Relaxed structures from a DFT study of SiH2(NHtBu)2 adsorbed on hydroxylated monoclinic ZrO2(-111), with 4.5 bridging OH per nm²

They can include metastable forms and reference structures, such as a clean host or a free molecule. Learned potentials proposed many of the starting structures, and made any amorphous part.

A slab (C8H34N2O78SiZr36), relaxed in r2SCAN+rVV10 with the first 45 atoms held:
159
Lattice="11.9703 0 0 -4.9808 11.1149 0 0 0 34" pbc="T T F"
H 0.136 2.003 5.001
H 6.455 5.707 5.001
H 0.808 9.414 5
H 7.439 2.711 5.131
H 1.79 6.416 5.131
H -3.862 10.115 5.135
O -0.314 2.757 5.399
O 6.005 6.461 5.4
O 0.357 10.167 5.4
O 7.946 3.331 5.665
O 2.297 7.037 5.664
O -3.355 10.739 5.665
O 10.665 0.424 6.316
O 5.014 4.129 6.315
O -0.636 7.834 6.316
O 4.149 0.677 6.63
O 8.146 0.699 6.563
Zr 9.684 2.355 6.648
O -1.501 4.382 6.631
O 2.496 4.404 6.561
Zr 4.033 6.059 6.648
O -3.155 8.109 6.562
O 4.819 8.087 6.63
Zr -1.617 9.764 6.647
Zr 3.741 2.632 7.046
Zr -1.91 6.337 7.046
Zr 4.411 10.042 7.046
Zr 6.226 0.108 7.101
Zr 0.575 3.813 7.1
Zr 6.894 7.518 7.101
O 1.75 2.014 7.175
O 8.07 5.719 7.178
O 2.42 9.424 7.178
Zr 0.501 0.4 7.405
Zr 6.821 4.106 7.405
Zr 1.17 7.811 7.405
O 5.89 2.14 7.743
O 0.24 5.845 7.743
O 6.559 9.55 7.743
O -0.659 2.231 8.026
O 5.661 5.936 8.027
O 0.011 9.641 8.027
O 8.57 3.07 8.241
O 2.919 6.775 8.241
O -2.731 10.48 8.24
O 3.809 3.027 8.98
O -1.845 6.723 8.993
O 4.462 10.411 8.984
O 6.681 0.183 9.309
O 1.028 3.91 9.317
O 7.359 7.605 9.325
O 0.234 0.313 9.544
O 0.92 7.73 9.54
O 6.562 4.021 9.553
Zr 5.563 2.029 9.846
Zr 6.237 9.441 9.844
Zr -0.108 5.753 9.861
O 4.244 0.47 10.001
O -1.405 4.168 10.022
O 4.92 7.87 10.024
Zr -0.29 2.348 10.182
Zr 6.06 6.046 10.192
Zr 0.383 9.746 10.165
Zr -2.687 10.977 10.25
Zr 8.62 3.546 10.264
Zr 2.987 7.272 10.256
O 9.741 1.711 10.421
O -1.557 9.148 10.414
Zr 2.776 3.855 10.545
O 4.094 5.442 10.457
Zr 8.416 0.149 10.572
Zr -2.851 7.566 10.602
O 1.765 1.892 10.857
O 8.152 5.57 10.859
O 2.437 9.271 10.902
O 7.285 1.977 11.096
O 1.663 5.712 11.099
O -3.991 9.404 11.098
O 4.527 2.877 11.442
O 5.173 10.268 11.428
O -1.053 6.627 11.479
O -0.245 2.848 12.223
O 6.164 6.515 12.189
O 0.437 10.254 12.196
O 8.964 3.594 12.398
O -2.309 11.095 12.37
O 3.341 7.392 12.49
O 2.45 3.762 12.649
O 8.077 0.058 12.674
O -3.181 7.483 12.699
Zr 1.503 1.779 13.012
Zr 7.877 5.454 12.996
Zr 2.175 9.197 13.046
O 0.226 0.182 13.111
O 6.544 3.874 13.198
Zr 2.185 5.769 13.204
Zr 7.71 2.079 13.311
O 0.959 7.542 13.339
Zr -3.559 9.531 13.288
Zr 4.568 3.314 13.376
Zr 5.231 10.687 13.36
Zr -1.089 7.061 13.478
O -1.491 9.005 13.795
O 6.497 8.966 13.816
Zr -0.694 11.01 13.754
O 5.793 1.515 13.862
O 9.778 1.498 13.874
Zr -1.397 3.453 13.869
O 4.083 5.314 13.862
Zr 5.102 7.343 13.871
O 0.27 5.063 13.954
O -2.262 5.425 13.977
O 3.311 1.795 14.08
O 3.945 9.219 14.141
O 0.39 2.392 14.738
O 6.849 6.24 14.655
O 1.011 9.994 14.77
O 8.534 3.16 15.024
O -2.75 10.63 14.988
H 1.873 5.955 15.326
H 1.529 10.576 15.335
H 1.749 0.249 15.387
H 8.064 3.906 15.411
H 0.844 2.854 15.473
Si 0.425 5.301 15.637
H 6.872 6.343 15.608
H -2.999 7.639 15.743
H -0.906 4.445 15.839
H 0.357 7.623 15.822
N -0.354 6.896 15.88
O 4.756 7.225 15.865
H 3.464 3.06 16.124
H 3.824 4.817 16.051
H 4.311 8.011 16.194
H 9.084 5.976 16.337
H -1.321 9.345 16.451
C -2.73 7.021 16.604
C 3.629 3.971 16.709
N 1.152 4.235 16.819
C -1.281 7.256 17.015
H 0.427 3.765 17.348
H 4.516 3.825 17.331
C -1.073 8.737 17.321
H 8.571 7.292 17.424
C 2.419 4.236 17.602
H 2.62 6.394 17.634
H -0.036 8.927 17.614
H 2.183 2.138 18.102
H -1.16 5.375 18.107
H -1.721 9.042 18.145
C 2.629 5.561 18.34
C -0.988 6.44 18.273
C 2.296 3.097 18.615
H 0.042 6.584 18.595
H 3.599 5.566 18.841
H 1.856 5.715 19.094
H -1.649 6.763 19.08
H 3.188 3.046 19.241
H 1.433 3.247 19.27

A slab (C8H34N2O78SiZr36), relaxed in r2SCAN+rVV10 with the first 45 atoms held:
159
Lattice="11.9703 0 0 -4.9808 11.1149 0 0 0 34" pbc="T T F"
H 0.136 2.003 5.001
H 6.455 5.707 5.001
H 0.808 9.414 5
H 7.439 2.711 5.131
H 1.79 6.416 5.131
H -3.862 10.115 5.135
O -0.314 2.757 5.399
O 6.005 6.461 5.4
O 0.357 10.167 5.4
O 7.946 3.331 5.665
O 2.297 7.037 5.664
O -3.355 10.739 5.665
O 10.665 0.424 6.316
O 5.014 4.129 6.315
O -0.636 7.834 6.316
O 4.149 0.677 6.63
O 8.146 0.699 6.563
Zr 9.684 2.355 6.648
O -1.501 4.382 6.631
O 2.496 4.404 6.561
Zr 4.033 6.059 6.648
O -3.155 8.109 6.562
O 4.819 8.087 6.63
Zr -1.617 9.764 6.647
Zr 3.741 2.632 7.046
Zr -1.91 6.337 7.046
Zr 4.411 10.042 7.046
Zr 6.226 0.108 7.101
Zr 0.575 3.813 7.1
Zr 6.894 7.518 7.101
O 1.75 2.014 7.175
O 8.07 5.719 7.178
O 2.42 9.424 7.178
Zr 0.501 0.4 7.405
Zr 6.821 4.106 7.405
Zr 1.17 7.811 7.405
O 5.89 2.14 7.743
O 0.24 5.845 7.743
O 6.559 9.55 7.743
O -0.659 2.231 8.026
O 5.661 5.936 8.027
O 0.011 9.641 8.027
O 8.57 3.07 8.241
O 2.919 6.775 8.241
O -2.731 10.48 8.24
O 3.808 3.027 8.98
O -1.845 6.723 8.993
O 4.462 10.412 8.984
O 6.681 0.183 9.309
O 1.028 3.91 9.317
O 7.359 7.605 9.325
O 0.234 0.313 9.544
O 0.92 7.73 9.54
O 6.563 4.021 9.553
Zr 5.563 2.029 9.846
Zr 6.237 9.441 9.844
Zr -0.108 5.753 9.861
O 4.244 0.471 10.001
O -1.405 4.168 10.022
O 4.92 7.87 10.024
Zr -0.29 2.348 10.182
Zr 6.06 6.046 10.192
Zr 0.383 9.746 10.165
Zr -2.687 10.977 10.25
Zr 8.62 3.546 10.264
Zr 2.987 7.272 10.256
O 9.741 1.711 10.421
O -1.557 9.148 10.415
Zr 2.776 3.855 10.545
O 4.094 5.442 10.457
Zr 8.416 0.149 10.572
Zr -2.851 7.566 10.602
O 1.765 1.892 10.858
O 8.152 5.57 10.859
O 2.437 9.271 10.902
O 7.285 1.977 11.096
O 1.663 5.712 11.099
O -3.991 9.404 11.098
O 4.528 2.878 11.442
O 5.173 10.268 11.428
O -1.053 6.627 11.479
O -0.245 2.849 12.224
O 6.164 6.515 12.189
O 0.438 10.255 12.196
O 8.964 3.594 12.398
O -2.309 11.095 12.37
O 3.341 7.392 12.49
O 2.45 3.762 12.649
O 8.077 0.058 12.674
O -3.181 7.483 12.699
Zr 1.503 1.779 13.012
Zr 7.877 5.454 12.996
Zr 2.175 9.197 13.046
O 0.226 0.182 13.11
O 6.544 3.874 13.198
Zr 2.185 5.769 13.205
Zr 7.71 2.08 13.311
O 0.958 7.543 13.338
Zr -3.559 9.531 13.288
Zr 4.568 3.314 13.376
Zr 5.231 10.687 13.36
Zr -1.089 7.061 13.478
O -1.49 9.006 13.796
O 6.496 8.967 13.816
Zr -0.694 11.011 13.754
O 5.794 1.516 13.862
O 9.778 1.498 13.875
Zr -1.397 3.453 13.869
O 4.083 5.314 13.862
Zr 5.102 7.343 13.871
O 0.27 5.063 13.954
O -2.262 5.425 13.977
O 3.311 1.796 14.08
O 3.945 9.219 14.141
O 0.39 2.393 14.739
O 6.849 6.241 14.655
O 1.011 9.995 14.77
O 8.534 3.16 15.024
O -2.752 10.629 14.988
H 1.872 5.958 15.324
H 1.53 10.577 15.334
H 1.747 0.248 15.388
H 8.063 3.906 15.41
H 0.846 2.853 15.474
Si 0.424 5.302 15.637
H 6.871 6.344 15.608
H -2.996 7.659 15.741
H -0.905 4.445 15.841
H 0.356 7.624 15.822
N -0.356 6.897 15.879
O 4.755 7.225 15.865
H 3.832 4.8 16.044
H 3.461 3.046 16.146
H 4.314 8.013 16.194
H 9.076 5.991 16.323
H -1.307 9.348 16.458
C -2.732 7.033 16.598
C 3.632 3.966 16.715
N 1.156 4.243 16.82
C -1.283 7.258 17.014
H 4.518 3.825 17.34
C -1.066 8.735 17.326
H 0.434 3.772 17.353
H 8.569 7.302 17.418
C 2.423 4.256 17.604
H 2.632 6.413 17.589
H -0.029 8.918 17.624
H -1.181 5.37 18.097
H -1.716 9.041 18.149
H 2.178 2.17 18.151
C 2.64 5.595 18.312
C -1 6.433 18.268
C 2.296 3.14 18.642
H 0.031 6.565 18.594
H 3.613 5.608 18.807
H 1.872 5.768 19.067
H -1.66 6.758 19.075
H 3.189 3.099 19.268
H 1.434 3.308 19.294

A slab (C8H34N2O78SiZr36), relaxed in r2SCAN+rVV10 with the first 45 atoms held:
159
Lattice="11.9703 0 0 -4.9808 11.1149 0 0 0 34" pbc="T T F"
H 0.136 2.003 5.001
H 6.455 5.707 5.001
H 0.808 9.414 5
H 7.439 2.711 5.131
H 1.79 6.416 5.131
H -3.862 10.115 5.135
O -0.314 2.757 5.399
O 6.005 6.461 5.4
O 0.357 10.167 5.4
O 7.946 3.331 5.665
O 2.297 7.037 5.664
O -3.355 10.739 5.665
O 10.665 0.424 6.316
O 5.014 4.129 6.315
O -0.636 7.834 6.316
O 4.149 0.677 6.63
O 8.146 0.699 6.563
Zr 9.684 2.355 6.648
O -1.501 4.382 6.631
O 2.496 4.404 6.561
Zr 4.033 6.059 6.648
O -3.155 8.109 6.562
O 4.819 8.087 6.63
Zr -1.617 9.764 6.647
Zr 3.741 2.632 7.046
Zr -1.91 6.337 7.046
Zr 4.411 10.042 7.046
Zr 6.226 0.108 7.101
Zr 0.575 3.813 7.1
Zr 6.894 7.518 7.101
O 1.75 2.014 7.175
O 8.07 5.719 7.178
O 2.42 9.424 7.178
Zr 0.501 0.4 7.405
Zr 6.821 4.106 7.405
Zr 1.17 7.811 7.405
O 5.89 2.14 7.743
O 0.24 5.845 7.743
O 6.559 9.55 7.743
O -0.659 2.231 8.026
O 5.661 5.936 8.027
O 0.011 9.641 8.027
O 8.57 3.07 8.241
O 2.919 6.775 8.241
O -2.731 10.48 8.24
O 3.803 3.013 8.999
O -1.848 6.734 8.969
O 4.461 10.419 8.989
O 6.685 0.195 9.335
O 1.042 3.892 9.315
O 7.34 7.61 9.306
O 0.245 0.324 9.542
O 6.558 4.019 9.547
O 0.916 7.723 9.551
Zr -0.083 5.728 9.831
Zr 6.226 9.447 9.838
Zr 5.546 2.046 9.886
O 4.246 0.464 10.016
O -1.407 4.168 9.992
O 4.915 7.875 10.042
Zr -0.278 2.346 10.16
Zr 8.621 3.554 10.244
Zr 6.035 6.046 10.171
Zr 0.394 9.747 10.176
Zr 2.97 7.256 10.288
Zr -2.678 10.973 10.254
O 9.739 1.725 10.41
O 4.096 5.438 10.433
O -1.555 9.14 10.422
Zr -2.881 7.58 10.546
Zr 8.418 0.16 10.59
Zr 2.812 3.852 10.606
O 8.095 5.589 10.845
O 1.788 1.882 10.892
O 2.457 9.272 10.903
O 7.306 2.001 11.129
O 1.648 5.679 11.098
O -4.006 9.415 11.091
O -1.157 6.567 11.392
O 5.214 10.307 11.435
O 4.57 2.901 11.502
O -0.222 2.84 12.175
O 6.079 6.493 12.226
O 0.453 10.261 12.199
O 8.977 3.66 12.377
O -2.313 11.055 12.382
O 3.347 7.347 12.477
O -3.206 7.477 12.649
O 8.088 0.041 12.697
O 2.522 3.786 12.714
Zr 1.516 1.791 13.012
Zr 7.861 5.475 12.978
Zr 2.199 9.155 13.043
O 0.862 7.601 13.1
O 0.271 0.203 13.275
Zr 7.76 2.091 13.314
O 6.57 3.901 13.344
Zr 1.985 5.763 13.302
Zr -1.11 6.985 13.317
Zr -3.51 9.516 13.3
Zr 5.265 10.701 13.363
Zr 4.603 3.275 13.556
O 0.078 5.213 13.734
O 9.833 1.524 13.774
Zr -1.362 3.558 13.772
Zr 5.086 7.356 13.841
O -1.478 8.94 13.795
O 6.527 8.932 13.83
Zr -0.674 10.947 13.77
O 5.838 1.5 13.852
O 3.317 1.713 14.067
O 4.108 5.391 14.109
O -2.351 5.482 14.104
O 4.019 9.193 14.128
O 0.417 2.655 14.737
O 6.948 6.335 14.693
O 1.044 9.928 14.766
O 8.709 3.161 15.012
O -2.68 10.54 15.037
H 0.957 3.379 15.102
H 2.163 4.648 15.103
O 2.49 6.91 15.088
H 7.498 6.938 15.201
H 1.825 0.174 15.414
H 8.307 3.964 15.364
H 1.549 10.464 15.387
H 1.816 7.294 15.655
Si 3.437 5.438 15.806
H 3.311 3.137 15.918
N 4.165 3.69 15.996
H 5.59 1.38 16.119
H 5.662 6.181 16.243
N 4.773 6.672 16.193
H 6.068 9.035 16.277
H 3.45 9.051 16.321
H 6.807 3.48 16.461
H 3.977 1.123 16.824
C 4.958 1.581 16.986
H 2.647 5.522 17.086
C 4.829 3.094 17.198
C 6.028 8.497 17.227
C 4.76 7.645 17.334
H 6.923 7.871 17.302
C 3.537 8.56 17.289
C 6.226 3.673 17.361
H 6.201 4.746 17.544
H 2.622 8.002 17.499
H 5.405 1.114 17.867
H 6.071 9.226 18.038
H 3.638 9.322 18.066
H 6.739 3.203 18.203
H 2.994 2.893 18.337
C 3.994 3.317 18.461
H 3.883 4.373 18.688
C 4.77 6.943 18.696
H 5.633 6.285 18.808
H 3.86 6.361 18.835
H 4.466 2.828 19.317
H 4.817 7.69 19.492

A slab (C8H34N2O78SiZr36), relaxed in r2SCAN+rVV10 with the first 45 atoms held:
159
Lattice="11.9703 0 0 -4.9808 11.1149 0 0 0 34" pbc="T T F"
H 0.136 2.003 5.001
H 6.455 5.707 5.001
H 0.808 9.414 5
H 7.439 2.711 5.131
H 1.79 6.416 5.131
H -3.862 10.115 5.135
O -0.314 2.757 5.399
O 6.005 6.461 5.4
O 0.357 10.167 5.4
O 7.946 3.331 5.665
O 2.297 7.037 5.664
O -3.355 10.739 5.665
O 10.665 0.424 6.316
O 5.014 4.129 6.315
O -0.636 7.834 6.316
O 4.149 0.677 6.63
O 8.146 0.699 6.563
Zr 9.684 2.355 6.648
O -1.501 4.382 6.631
O 2.496 4.404 6.561
Zr 4.033 6.059 6.648
O -3.155 8.109 6.562
O 4.819 8.087 6.63
Zr -1.617 9.764 6.647
Zr 3.741 2.632 7.046
Zr -1.91 6.337 7.046
Zr 4.411 10.042 7.046
Zr 6.226 0.108 7.101
Zr 0.575 3.813 7.1
Zr 6.894 7.518 7.101
O 1.75 2.014 7.175
O 8.07 5.719 7.178
O 2.42 9.424 7.178
Zr 0.501 0.4 7.405
Zr 6.821 4.106 7.405
Zr 1.17 7.811 7.405
O 5.89 2.14 7.743
O 0.24 5.845 7.743
O 6.559 9.55 7.743
O -0.659 2.231 8.026
O 5.661 5.936 8.027
O 0.011 9.641 8.027
O 8.57 3.07 8.241
O 2.919 6.775 8.241
O -2.731 10.48 8.24
O 3.792 3.001 8.984
O -1.842 6.732 8.98
O 4.475 10.429 8.993
O 6.689 0.195 9.325
O 1.031 3.888 9.309
O 7.347 7.615 9.317
O 0.251 0.32 9.54
O 6.553 4.018 9.544
O 0.911 7.726 9.553
Zr 5.568 2.031 9.843
Zr -0.087 5.734 9.846
Zr 6.211 9.458 9.861
O 4.25 0.46 10.024
O -1.407 4.175 10
O 4.914 7.872 10.022
Zr -0.286 2.337 10.165
Zr 6.029 6.053 10.183
Zr 0.409 9.751 10.191
Zr 8.614 3.567 10.25
Zr 2.969 7.251 10.264
Zr -2.664 10.976 10.256
O 9.743 1.739 10.415
O 4.09 5.416 10.421
Zr -2.875 7.56 10.545
O -1.557 9.146 10.457
Zr 8.45 0.157 10.602
Zr 2.766 3.854 10.573
O 1.767 1.86 10.902
O 8.084 5.597 10.858
O 2.501 9.275 10.858
O 7.31 1.995 11.098
O 1.635 5.681 11.095
O -3.989 9.417 11.099
O 4.505 2.859 11.428
O -1.124 6.582 11.442
O 5.266 10.332 11.478
O -0.232 2.845 12.195
O 6.074 6.552 12.224
O 0.512 10.218 12.189
O 8.991 3.687 12.37
O 3.313 7.298 12.397
O -2.31 11.095 12.491
O -3.201 7.468 12.649
O 8.118 0.073 12.698
O 2.426 3.762 12.674
Zr 1.505 1.787 13.046
Zr 7.822 5.484 13.013
Zr 2.225 9.158 12.995
O 6.546 3.887 13.116
O 0.892 7.577 13.196
Zr -3.467 9.475 13.206
O 0.287 0.133 13.338
Zr 7.742 2.121 13.288
Zr 2.059 5.784 13.311
Zr 4.561 3.276 13.36
Zr -1.084 7.019 13.376
Zr 5.229 10.766 13.477
O 5.827 1.555 13.814
O 9.81 1.595 13.792
Zr -1.364 3.601 13.755
O 0.142 5.22 13.862
O 4.127 5.202 13.876
Zr 4.922 7.158 13.869
O -1.57 9.018 13.87
Zr -0.548 11.046 13.871
O 6.586 8.769 13.952
O 4.056 9.13 13.976
O 3.276 1.808 14.141
O -2.34 5.502 14.081
O 6.711 6.101 14.74
O 1.198 9.941 14.653
O 0.34 2.584 14.77
O 8.555 3.219 14.989
O 2.882 6.864 15.024
H 0.859 3.165 15.336
H -3.783 9.663 15.319
H 8.074 3.953 15.389
H 2.411 7.611 15.41
H 7.168 6.56 15.474
Si 6.739 9.009 15.635
H 1.216 10.051 15.607
H 8.305 0.262 15.733
H 11.65 0.216 15.822
H 5.412 8.149 15.838
N 5.959 10.602 15.878
O -0.879 10.936 15.868
H -1.83 8.382 16.005
H 3.665 0.612 16.198
H -2.228 6.65 16.248
H 3.414 9.706 16.311
H 10.002 1.939 16.47
C 3.581 10.747 16.588
C -2.037 7.606 16.744
N 7.47 7.962 16.826
C 5.028 10.96 17.012
C 10.234 1.319 17.336
H -1.147 7.502 17.37
H 6.753 7.482 17.356
H -2.949 10.141 17.44
H 2.908 11.017 17.406
H 11.27 1.493 17.64
C -3.234 7.998 17.611
H 5.109 9.064 18.082
H 9.581 1.625 18.156
C -2.976 9.378 18.22
H 8.423 5.969 18.314
C 5.298 10.124 18.263
H 6.327 10.245 18.598
C 8.578 6.968 18.729
H -2.005 9.393 18.72
H -3.741 9.63 18.955
H 4.634 10.45 19.067
H -2.499 6.943 19.354
H 7.725 7.216 19.369

A slab (C8H34N2O78SiZr36), relaxed in r2SCAN+rVV10 with the first 45 atoms held:
159
Lattice="11.9703 0 0 -4.9808 11.1149 0 0 0 34" pbc="T T F"
H 0.136 2.003 5.001
H 6.455 5.707 5.001
H 0.808 9.414 5
H 7.439 2.711 5.131
H 1.79 6.416 5.131
H -3.862 10.115 5.135
O -0.314 2.757 5.399
O 6.005 6.461 5.4
O 0.357 10.167 5.4
O 7.946 3.331 5.665
O 2.297 7.037 5.664
O -3.355 10.739 5.665
O 10.665 0.424 6.316
O 5.014 4.129 6.315
O -0.636 7.834 6.316
O 4.149 0.677 6.63
O 8.146 0.699 6.563
Zr 9.684 2.355 6.648
O -1.501 4.382 6.631
O 2.496 4.404 6.561
Zr 4.033 6.059 6.648
O -3.155 8.109 6.562
O 4.819 8.087 6.63
Zr -1.617 9.764 6.647
Zr 3.741 2.632 7.046
Zr -1.91 6.337 7.046
Zr 4.411 10.042 7.046
Zr 6.226 0.108 7.101
Zr 0.575 3.813 7.1
Zr 6.894 7.518 7.101
O 1.75 2.014 7.175
O 8.07 5.719 7.178
O 2.42 9.424 7.178
Zr 0.501 0.4 7.405
Zr 6.821 4.106 7.405
Zr 1.17 7.811 7.405
O 5.89 2.14 7.743
O 0.24 5.845 7.743
O 6.559 9.55 7.743
O -0.659 2.231 8.026
O 5.661 5.936 8.027
O 0.011 9.641 8.027
O 8.57 3.07 8.241
O 2.919 6.775 8.241
O -2.731 10.48 8.24
O 3.797 3.013 8.986
O -1.854 6.719 8.987
O 4.469 10.423 8.992
O 6.688 0.197 9.319
O 1.033 3.899 9.314
O 7.353 7.607 9.319
O 0.242 0.315 9.546
O 6.561 4.019 9.545
O 0.91 7.725 9.546
Zr 5.562 2.03 9.844
Zr -0.089 5.735 9.842
Zr 6.229 9.443 9.851
O 4.247 0.465 10.011
O -1.405 4.168 10.01
O 4.914 7.876 10.013
Zr -0.283 2.339 10.166
Zr 6.035 6.045 10.167
Zr 0.39 9.751 10.17
Zr 8.619 3.556 10.261
Zr 2.966 7.266 10.266
Zr -2.679 10.966 10.262
O 9.744 1.727 10.422
O 4.09 5.434 10.419
O -1.557 9.135 10.422
Zr 8.43 0.155 10.591
Zr 2.774 3.866 10.58
Zr -2.877 7.57 10.584
O 1.777 1.875 10.884
O 8.095 5.578 10.882
O 2.443 9.289 10.888
O 7.303 1.995 11.114
O 1.65 5.697 11.107
O -3.996 9.408 11.113
O 4.539 2.891 11.433
O -1.117 6.578 11.438
O 5.216 10.293 11.457
O -0.22 2.846 12.192
O 6.092 6.536 12.192
O 0.442 10.254 12.194
O 8.987 3.661 12.401
O 3.344 7.364 12.397
O -2.304 11.075 12.399
O 8.106 0.051 12.692
O 2.445 3.755 12.686
O -3.21 7.457 12.685
Zr 1.531 1.779 13.022
Zr 7.844 5.488 13.022
Zr 2.187 9.204 13.043
O 0.935 7.571 13.231
O 0.271 0.183 13.27
Zr 7.756 2.08 13.322
O 6.59 3.891 13.276
Zr 2.113 5.789 13.321
Zr -3.53 9.497 13.325
Zr 4.596 3.264 13.373
Zr -1.051 6.966 13.374
Zr 5.268 10.671 13.407
O 5.822 1.51 13.803
O 9.843 1.531 13.791
Zr -1.345 3.549 13.769
O 4.186 5.227 13.805
Zr 4.968 7.243 13.777
O -1.475 8.916 13.8
Zr -0.661 10.962 13.787
O 0.193 5.193 13.877
O 6.519 8.893 13.855
O 3.318 1.773 14.126
O -2.328 5.465 14.117
O 3.994 9.16 14.124
O 1.051 9.987 14.692
O 0.388 2.57 14.771
O 6.715 6.278 14.768
O 2.982 6.844 15.04
O -2.633 10.552 15.044
O 8.644 3.123 15.061
H 7.225 6.941 15.246
H 0.901 3.22 15.263
H 1.9 0.203 15.422
H 2.51 7.604 15.398
H 8.179 3.872 15.453
H 1.371 10.005 15.637
H 11.256 0.568 15.762
H 5.603 10.051 16.133
H 8.922 1.531 16.324
H 0.17 8.129 16.259
C 6.075 10.948 16.548
H 6.37 1.356 16.786
N 8.848 0.773 17.002
H 7.042 10.647 16.963
H -0.812 10.291 17.051
H 2.692 9.343 17.208
H -1.076 2.46 17.343
H 1.356 7.25 17.25
C 0.481 7.905 17.283
N 1.864 9.924 17.303
C 10.146 0.45 17.614
Si 7.275 0.49 17.583
H -0.324 7.359 17.78
C 0.794 9.2 18.035
C -0.452 10.084 18.061
C 10.787 1.732 18.152
H 4.59 9.612 18.388
H -0.191 1.536 18.565
H -1.256 9.576 18.598
H -0.262 11.031 18.572
C 4.98 10.565 18.754
H 10.162 2.173 18.931
H 7.068 0.81 19.027
H 5.941 10.366 19.231
H 2.144 8.251 19.442
C 1.244 8.87 19.461
H 4.301 10.95 19.518
H 0.467 8.32 19.996
H 1.466 9.781 20.02

A slab (H12O78Zr36), relaxed in r2SCAN+rVV10 with the first 45 atoms held:
126
Lattice="11.9703 0 0 -4.9808 11.1149 0 0 0 27" pbc="T T F"
H 0.136 2.003 5.001
H 6.455 5.707 5.001
H 0.808 9.414 5
H 7.439 2.711 5.131
H 1.79 6.416 5.131
H -3.862 10.115 5.135
O -0.314 2.757 5.399
O 6.005 6.461 5.4
O 0.357 10.167 5.4
O 7.946 3.331 5.665
O 2.297 7.037 5.664
O -3.355 10.739 5.665
O 10.665 0.424 6.316
O 5.014 4.129 6.315
O -0.636 7.834 6.316
O 4.149 0.677 6.63
O 8.146 0.699 6.563
Zr 9.684 2.355 6.648
O -1.501 4.382 6.631
O 2.496 4.404 6.561
Zr 4.033 6.059 6.648
O -3.155 8.109 6.562
O 4.819 8.087 6.63
Zr -1.617 9.764 6.647
Zr 3.741 2.632 7.046
Zr -1.91 6.337 7.046
Zr 4.411 10.042 7.046
Zr 6.226 0.108 7.101
Zr 0.575 3.813 7.1
Zr 6.894 7.518 7.101
O 1.75 2.014 7.175
O 8.07 5.719 7.178
O 2.42 9.424 7.178
Zr 0.501 0.4 7.405
Zr 6.821 4.106 7.405
Zr 1.17 7.811 7.405
O 5.89 2.14 7.743
O 0.24 5.845 7.743
O 6.559 9.55 7.743
O -0.659 2.231 8.026
O 5.661 5.936 8.027
O 0.011 9.641 8.027
O 8.57 3.07 8.241
O 2.919 6.775 8.241
O -2.731 10.48 8.24
O 3.787 2.994 8.99
O -1.843 6.71 8.983
O 4.47 10.419 8.991
O 6.679 0.199 9.327
O 1.034 3.892 9.322
O 7.35 7.609 9.309
O 0.251 0.317 9.544
O 6.552 4.013 9.54
O 0.907 7.724 9.55
Zr 5.562 2.036 9.846
Zr 6.213 9.445 9.834
Zr -0.084 5.733 9.854
O -1.401 4.169 10.024
O 4.916 7.876 10.021
O 4.251 0.461 10.052
Zr -0.283 2.335 10.176
Zr 6.029 6.039 10.165
Zr 0.399 9.745 10.201
Zr 8.619 3.553 10.257
Zr 2.963 7.262 10.261
Zr -2.664 10.979 10.271
O 9.741 1.727 10.405
O 4.084 5.428 10.408
O -1.57 9.14 10.442
Zr -2.868 7.547 10.543
Zr 8.427 0.161 10.593
Zr 2.769 3.861 10.591
O 1.772 1.861 10.913
O 8.088 5.569 10.859
O 2.478 9.283 10.86
O 7.305 1.998 11.111
O 1.644 5.699 11.109
O -4.003 9.409 11.097
O 4.531 2.899 11.433
O -1.112 6.598 11.447
O 5.259 10.332 11.454
O -0.247 2.796 12.211
O 6.08 6.518 12.187
O 0.462 10.158 12.216
O 8.986 3.663 12.391
O 3.32 7.356 12.395
O -2.347 11.068 12.494
O -3.221 7.43 12.618
O 8.104 0.043 12.674
O 2.421 3.766 12.685
Zr 7.828 5.47 13.011
Zr 2.205 9.176 13.026
Zr 1.503 1.779 13.069
Zr -3.589 9.431 13.177
Zr 7.767 2.085 13.323
O 6.577 3.884 13.257
Zr 2.072 5.796 13.329
O 0.891 7.579 13.252
Zr 4.573 3.278 13.373
Zr -1.1 7.018 13.395
Zr 5.269 10.669 13.407
O 0.304 0.14 13.482
O 5.82 1.522 13.78
O 9.827 1.517 13.795
Zr -1.364 3.564 13.795
O 4.165 5.228 13.803
Zr 4.959 7.233 13.782
O 6.505 8.851 13.817
O 0.141 5.218 13.855
Zr -0.594 11.035 13.895
O -1.719 8.965 13.985
O 3.281 1.809 14.138
O -2.351 5.501 14.108
O 4.022 9.16 14.108
O 1.179 9.968 14.677
O 0.359 2.62 14.775
O 6.705 6.257 14.755
O 8.655 3.164 15.017
O 2.962 6.855 15.023
H 0.869 3.206 15.342
H 7.222 6.878 15.279
H 8.2 3.91 15.424
H 2.515 7.603 15.433
H 1.193 10.042 15.634
O -0.929 10.943 15.876
H 3.612 0.601 16.239

The free adsorbate (C8H22N2Si), relaxed in r2SCAN+rVV10:
33
C8H22N2Si
Si -0.202 -0.508 -1.536
H -1.304 -1.394 -2.006
H 0.689 -0.156 -2.678
C -3.109 1.638 -0.98
C -1.846 1.411 -0.141
C -2.1 0.299 0.873
C -1.481 2.7 0.597
N -0.721 1.037 -1.008
H -3.955 1.93 -0.353
H -2.942 2.428 -1.715
H -3.375 0.726 -1.517
H -1.211 0.113 1.477
H -2.924 0.579 1.532
H -2.371 -0.635 0.376
H -2.299 3.027 1.242
H -1.273 3.504 -0.115
H -0.591 2.549 1.209
H -0.434 1.804 -1.6
C 2.912 -2.133 -0.523
C 1.865 -1.362 0.29
C 2.261 0.11 0.365
C 1.784 -1.941 1.703
N 0.544 -1.483 -0.34
H 2.64 -3.189 -0.59
H 2.974 -1.733 -1.537
H 3.901 -2.065 -0.063
H 2.336 0.552 -0.632
H 1.526 0.682 0.932
H 3.235 0.208 0.848
H 1.479 -2.99 1.671
H 1.051 -1.391 2.297
H 2.752 -1.888 2.204
H 0.187 -2.427 -0.281
